Relaxed structures: P6/mmm MgB2(0001) on I4/mcm CoSn2(110)

3 cells of MgB2(0001) on 1 of CoSn2(110), with [01-10] along [1-1-1]; the film is strained by +1.9% and −3.3% in the plane and +0.4% along its normal. The learned potential PET-MAD placed the film on the substrate, for up to three pairs of terminations. DFT then relaxed up to 6 Å on each side of the interface, with the rest of the substrate held and the rest of the film rigid, and the same atoms of each slab alone.

The interface (24 B, 6 Co, 12 Mg and 12 Sn atoms), relaxed in r2SCAN+rVV10:
54
Lattice="5.207 0 0 -2.3907 4.6258 0 0 0 38.4" pbc="T T F"
Sn 4.624 0.359 6.525
Sn 1.994 1.96 6.527
Sn -0.49 3.47 7.941
Co 0.706 1.159 8.834
Co 2.113 3.472 8.837
Sn 3.307 1.158 9.461
Sn 0.759 2.707 10.978
Sn -1.747 4.233 10.978
Sn 3.308 1.156 12.448
Co 0.704 1.156 13.189
Co 2.112 3.469 13.189
Sn -0.494 3.47 13.964
Sn 4.603 0.364 15.394
Sn 2.001 1.948 15.394
Sn -0.513 3.449 17.028
Co 0.721 1.162 17.747
Co 2.092 3.495 17.755
Sn 3.285 1.133 18.049
B 1.293 0.745 19.846
B 0.521 2.308 19.764
B 1.431 3.83 19.846
B 3.176 3.863 19.768
B 3.966 2.291 19.98
B 3.037 0.763 20.177
Mg 4.799 0.737 21.638
Mg 2.204 2.317 21.637
Mg -0.311 3.818 21.592
B 1.281 0.721 23.385
B 3.04 0.77 23.39
B 0.504 2.321 23.378
B 3.953 2.272 23.39
B 1.412 3.811 23.385
B 3.19 3.857 23.379
Mg 4.762 0.749 25.156
Mg 2.23 2.291 25.156
Mg -0.303 3.833 25.156
B 1.291 0.748 26.908
B 3.028 0.751 26.907
B 0.495 2.293 26.907
B 3.966 2.29 26.908
B 1.433 3.832 26.908
B 3.17 3.835 26.907
Mg 4.762 0.752 28.606
Mg 2.229 2.294 28.606
Mg -0.303 3.836 28.606
B 1.291 0.749 30.347
B 3.029 0.752 30.346
B 0.496 2.294 30.346
B 3.966 2.291 30.347
B 1.433 3.833 30.347
B 3.17 3.836 30.346
Mg 4.763 0.751 32.013
Mg 2.231 2.293 32.013
Mg -0.302 3.835 32.013

The strained slab of P6/mmm MgB2(0001) alone (24 B and 12 Mg atoms), relaxed in r2SCAN+rVV10:
36
Lattice="5.207 0 0 -2.3907 4.6258 0 0 0 25.6" pbc="T T F"
B 1.258 0.722 6.681
B 3.019 0.75 6.682
B 0.485 2.291 6.682
B 3.932 2.264 6.681
B 1.399 3.805 6.681
B 3.16 3.834 6.682
Mg 4.741 0.736 8.382
Mg 2.209 2.277 8.382
Mg -0.324 3.819 8.382
B 1.253 0.708 10.179
B 3.022 0.762 10.179
B 0.489 2.304 10.179
B 3.928 2.25 10.179
B 1.395 3.792 10.179
B 3.163 3.846 10.179
Mg 4.741 0.735 11.95
Mg 2.208 2.276 11.95
Mg -0.324 3.818 11.95
B 1.27 0.733 13.702
B 3.007 0.736 13.701
B 0.474 2.278 13.701
B 3.945 2.275 13.702
B 1.412 3.817 13.702
B 3.149 3.82 13.701
Mg 4.741 0.737 15.4
Mg 2.208 2.279 15.4
Mg -0.324 3.821 15.4
B 1.27 0.735 17.142
B 3.007 0.737 17.14
B 0.475 2.279 17.14
B 3.944 2.277 17.142
B 1.412 3.818 17.142
B 3.149 3.821 17.14
Mg 4.742 0.737 18.807
Mg 2.21 2.279 18.807
Mg -0.323 3.82 18.807

The interface (24 B, 6 Co, 12 Mg and 12 Sn atoms), relaxed in r2SCAN+rVV10:
54
Lattice="5.207 0 0 -2.3907 4.6258 0 0 0 40.32" pbc="T T F"
Sn 1.375 2.332 6.854
Sn -0.985 3.772 7.737
Co 0.718 1.159 9.13
Co 2.114 3.458 9.128
Sn 3.337 1.143 9.43
Sn 0.748 2.715 11.165
Sn -1.736 4.226 11.192
Sn 3.308 1.156 12.628
Co 0.704 1.156 13.369
Co 2.112 3.469 13.369
Sn -0.491 3.469 14.11
Sn 4.55 0.402 15.574
Sn 2.072 1.911 15.573
Sn -0.496 3.466 17.454
Co 0.708 1.158 17.595
Co 2.109 3.468 17.594
Sn 4.592 0.361 19.578
Sn 2.016 1.93 19.58
B 3.717 1.83 21.45
B 1.045 0.272 21.478
B 2.799 0.323 21.456
B 0.275 1.885 21.472
B 1.169 3.367 21.476
B 2.956 3.424 21.474
Mg 4.523 0.307 23.236
Mg 1.993 1.847 23.236
Mg -0.54 3.392 23.232
B 1.039 0.29 24.968
B 2.806 0.333 24.96
B 3.714 1.827 24.96
B 0.274 1.87 24.967
B 1.187 3.368 24.968
B 2.943 3.416 24.967
Mg 4.527 0.309 26.735
Mg 1.994 1.851 26.735
Mg -0.539 3.393 26.735
B 1.056 0.308 28.487
B 2.792 0.31 28.487
B 3.73 1.85 28.487
B 0.26 1.852 28.487
B 1.198 3.392 28.487
B 2.934 3.394 28.487
Mg 4.527 0.312 30.185
Mg 1.994 1.854 30.185
Mg -0.539 3.396 30.185
B 1.056 0.309 31.927
B 2.793 0.312 31.925
B 0.261 1.854 31.925
B 3.73 1.851 31.927
B 1.198 3.393 31.927
B 2.935 3.395 31.925
Mg 4.528 0.311 33.592
Mg 1.995 1.853 33.592
Mg -0.537 3.395 33.592

The interface (24 B, 6 Co, 12 Mg and 12 Sn atoms), relaxed in r2SCAN+rVV10:
54
Lattice="5.207 0 0 -2.3907 4.6258 0 0 0 40.32" pbc="T T F"
Sn 3.301 1.159 7.224
Co 0.698 1.153 8.168
Co 2.113 3.47 8.168
Sn -0.491 3.47 8.485
Sn 4.568 0.388 10.228
Sn 2.042 1.925 10.226
Sn -0.492 3.47 11.595
Co 0.704 1.156 12.405
Co 2.112 3.469 12.405
Sn 3.308 1.156 13.146
Sn 0.776 2.701 14.626
Sn -1.752 4.24 14.627
Sn 3.31 1.153 16.061
Co 0.679 1.185 16.873
Co 2.155 3.454 16.867
Sn -0.478 3.485 17.612
Sn 4.551 0.381 18.979
Sn 2.056 1.897 18.981
B -0.512 3.296 21.137
B 1.111 0.227 21.174
B 4.565 0.209 21.229
B 2.014 1.759 21.234
B 3.791 1.806 21.182
B 1.227 3.326 21.172
Mg 2.829 0.223 22.907
Mg 0.298 1.773 22.911
Mg 2.976 3.314 22.909
B 1.112 0.247 24.654
B 4.55 0.201 24.66
B 2.021 1.741 24.66
B 3.783 1.79 24.651
B -0.511 3.286 24.661
B 1.251 3.335 24.655
Mg 2.833 0.227 26.431
Mg 0.301 1.769 26.431
Mg 2.975 3.311 26.431
B 1.099 0.229 28.182
B 4.569 0.226 28.183
B 2.037 1.768 28.183
B 3.773 1.771 28.182
B -0.496 3.31 28.183
B 1.241 3.313 28.182
Mg 2.833 0.23 29.881
Mg 0.301 1.772 29.881
Mg 2.975 3.314 29.881
B 1.1 0.23 31.621
B 4.569 0.228 31.622
B 2.037 1.769 31.622
B 3.774 1.772 31.621
B -0.496 3.311 31.622
B 1.242 3.314 31.621
Mg 2.835 0.229 33.288
Mg 0.302 1.771 33.288
Mg 2.977 3.313 33.288
